Relaxed structures: Fm-3m HfN(100) on P-6m2 WC(10-10)

4 cells of HfN(100) on 5 of WC(10-10), with [01-1] along [1-21-6]; the film is strained by +1.8% and −0.8% in the plane and +0.1% along its normal. The learned potential PET-MAD placed the film on the substrate, for up to three pairs of terminations. DFT then relaxed up to 6 Å on each side of the interface, with the rest of the substrate held and the rest of the film rigid, and the same atoms of each slab alone.

The interface (25 C, 24 Hf, 24 N and 25 W atoms), relaxed in r2SCAN+rVV10:
98
Lattice="-5.6658 2.9049 0 -2.8329 -5.8098 0 0 0 38.4" pbc="T T F"
W -5.668 -2.905 6.916
W -2.835 -2.905 6.916
W -5.668 0 6.916
W -2.835 0 6.916
W -0.002 0 6.916
C -4.253 -4.358 7.642
C -7.086 -1.453 7.642
C -4.253 -1.453 7.642
C -1.42 -1.453 7.642
C -4.253 1.452 7.642
W -2.834 -4.357 9.347
W -5.667 -1.452 9.347
W -2.834 -1.452 9.347
W -5.667 1.452 9.347
W -2.834 1.452 9.347
C -7.087 -2.905 10.203
C -4.254 -2.905 10.203
C -1.421 -2.905 10.203
C -4.254 0 10.203
C -1.421 0 10.203
W -5.666 -2.905 11.877
W -2.833 -2.905 11.877
W -5.666 0 11.877
W -2.833 0 11.877
W 0 0 11.877
C -4.249 -4.357 12.716
C -7.082 -1.452 12.716
C -4.249 -1.452 12.716
C -1.416 -1.452 12.716
C -4.249 1.452 12.716
W -2.832 -4.356 14.397
W -5.666 -1.452 14.397
W -2.834 -1.456 14.395
W -2.834 1.449 14.39
W -5.664 1.453 14.392
C -7.078 -2.897 15.227
C -4.256 -2.915 15.23
C -7.076 0.005 15.241
C -4.255 -0.009 15.226
C -1.414 0 15.25
W -5.68 -2.93 16.905
W -2.834 -2.896 16.899
W -5.651 0.002 16.919
W -2.836 0.009 16.915
W -5.658 2.893 16.899
C -4.16 -4.438 17.735
C -4.329 -1.509 17.675
C -7.033 -1.387 17.748
C -1.472 -1.401 17.726
C -4.24 1.451 17.667
Hf -2.86 -3.24 19.741
Hf -5.673 -1.611 19.672
Hf -1.478 -0.24 19.686
Hf -4.251 1.255 19.876
N -5.02 -3.773 20.2
N -7.871 -2.439 20.187
N -3.526 -0.915 20.201
N -6.373 0.438 20.187
N -2.861 -3.131 22.247
Hf -4.985 -3.844 22.306
Hf -7.826 -2.404 22.304
N -5.695 -1.673 22.301
Hf -3.562 -0.954 22.293
N -1.445 -0.229 22.296
Hf -6.402 0.495 22.297
N -4.279 1.234 22.274
N -4.985 -3.855 24.598
Hf -2.861 -3.134 24.598
N -7.82 -2.405 24.595
Hf -5.693 -1.679 24.611
N -3.568 -0.954 24.597
Hf -1.446 -0.227 24.61
N -6.404 0.497 24.595
Hf -4.278 1.228 24.589
Hf -4.986 -3.858 26.851
N -2.861 -3.131 26.851
Hf -7.819 -2.405 26.851
N -5.694 -1.679 26.851
Hf -3.57 -0.953 26.851
N -1.445 -0.226 26.851
Hf -6.403 0.5 26.851
N -4.278 1.226 26.851
N -4.985 -3.859 29.122
Hf -2.861 -3.132 29.099
N -7.817 -2.406 29.122
Hf -5.694 -1.679 29.099
N -3.568 -0.954 29.122
Hf -1.445 -0.227 29.099
N -6.401 0.499 29.122
Hf -4.278 1.226 29.099
Hf -4.984 -3.858 31.255
Hf -7.817 -2.406 31.255
Hf -3.567 -0.953 31.255
Hf -6.4 0.499 31.255
N -2.859 -3.132 31.451
N -5.692 -1.68 31.451
N -1.442 -0.228 31.451
N -4.275 1.225 31.451

The strained slab of Fm-3m HfN(100) alone (24 Hf and 24 N atoms), relaxed in r2SCAN+rVV10:
48
Lattice="-5.6658 2.9049 0 -2.8329 -5.8098 0 0 0 25.6" pbc="T T F"
N -4.985 -3.859 7.106
N -7.818 -2.407 7.106
N -3.568 -0.954 7.106
N -6.401 0.498 7.106
Hf -2.86 -3.133 7.287
Hf -5.693 -1.68 7.287
Hf -1.444 -0.228 7.287
Hf -4.277 1.225 7.287
N -2.86 -3.133 9.384
N -5.693 -1.68 9.384
N -1.444 -0.228 9.384
N -4.277 1.225 9.384
Hf -4.985 -3.859 9.467
Hf -7.818 -2.406 9.467
Hf -3.568 -0.954 9.467
Hf -6.401 0.498 9.467
Hf -2.86 -3.132 11.631
Hf -5.693 -1.68 11.631
Hf -1.443 -0.227 11.631
Hf -4.276 1.225 11.631
N -4.984 -3.858 11.727
N -7.817 -2.406 11.727
N -3.568 -0.954 11.727
N -6.401 0.499 11.727
Hf -4.984 -3.858 13.922
N -2.86 -3.132 13.922
Hf -7.817 -2.406 13.922
N -5.693 -1.68 13.922
Hf -3.568 -0.954 13.922
N -1.443 -0.227 13.922
Hf -6.401 0.499 13.922
N -4.276 1.225 13.922
N -4.983 -3.86 16.192
Hf -2.859 -3.133 16.17
N -7.816 -2.407 16.192
Hf -5.692 -1.68 16.17
N -3.566 -0.955 16.192
Hf -1.443 -0.228 16.17
N -6.399 0.498 16.192
Hf -4.276 1.225 16.17
Hf -4.982 -3.859 18.326
Hf -7.815 -2.406 18.326
Hf -3.566 -0.954 18.326
Hf -6.398 0.498 18.326
N -2.857 -3.133 18.522
N -5.69 -1.681 18.522
N -1.441 -0.228 18.522
N -4.274 1.224 18.522
